Computed properties of Ca3AtI5 (R3)

Ca3AtI5 was built from CaAt2 (P-3m1; itself a constructed crystal) by replacing 83.3% of the At by I in an ordered pattern.

Method
Structure relaxed by HSE06+D3 in the program VASP. Relaxed separately: r2SCAN+D3(BJ) (our DFT code) and the machine-learned potential PET-MAD-S 1.6+D3(BJ).

Computing times, on virtual CPUs of a shared AMD EPYC server
Method | k-points | One run
HSE06+D3 (VASP) | 2×2×2 | not given
r2SCAN+D3(BJ) (our DFT code) | 4×4×4 | 1.9 min on 1 CPU
r2SCAN+rVV10 (VASP) | 4×4×4 | not given
PET-MAD-S 1.6+D3(BJ) | n/a | under 1 s on 1 CPU
One run is the wall time to compute the 9-atom cell from scratch, at fixed geometry with those k-points, plus any analysis of its bands, orbitals and charges, which differs between methods. Semilocal runs correct the energies, forces and stresses of HSE06+D3 (VASP) for a coarse k-mesh, and a single run's time leaves them out.

Spin-orbit coupling is left out of the properties listed below, though the crystal holds I. The formation energy's elemental references include the I2 molecule. Spin-orbit coupling splits the 6p bands of At by 2 eV or more, so the gaps, masses and densities of states of a method without it are rough. HSE06+D3 (VASP): In tests on layered crystals, this functional mostly had a layer's own lattice within 1%, but put the layers 2 to 3% too far apart. The HSE06+D3 k-mesh is coarse, which can put its gap about 0.05 eV off.

Structure
The crystal is trigonal (R3). Its primitive cell in extended XYZ format, in Å:
9
Lattice="0 7.8458 0 6.7947 -3.9229 0 -4.5298 0 -7.2076" pbc="T T T"
Ca 2.256 3.917 -7.192
Ca 0.01 -0.005 -7.192
Ca -2.266 3.934 -7.192
I 2.272 -1.315 -5.444
I -0.009 2.613 -5.444
I -2.262 6.548 -5.444
I 4.53 -2.615 -1.738
I 0 5.231 -1.738
At 2.265 1.308 -1.861

Stability
At 0 K, HSE06+D3 finds no imaginary vibration at the zone centre.

Properties
Property | HSE06+D3 | r2SCAN+D3(BJ) | PET-MAD-S 1.6+D3(BJ)
Band gap (eV) | 4.64 | 3.88 | n/a
Formation energy (eV/atom) | n/a | −2.076 | −2.035
Volume per atom (Å³) | 42.69 | 41.00 | 40.76
Bulk modulus (GPa) | n/a | n/a | 13
Harmonic-mean electron mass (m_e) | n/a | 0.733 | n/a

In HSE06+D3 the gap is indirect; the valence edge is mainly I p and At p; the conduction edge is mainly Ca d.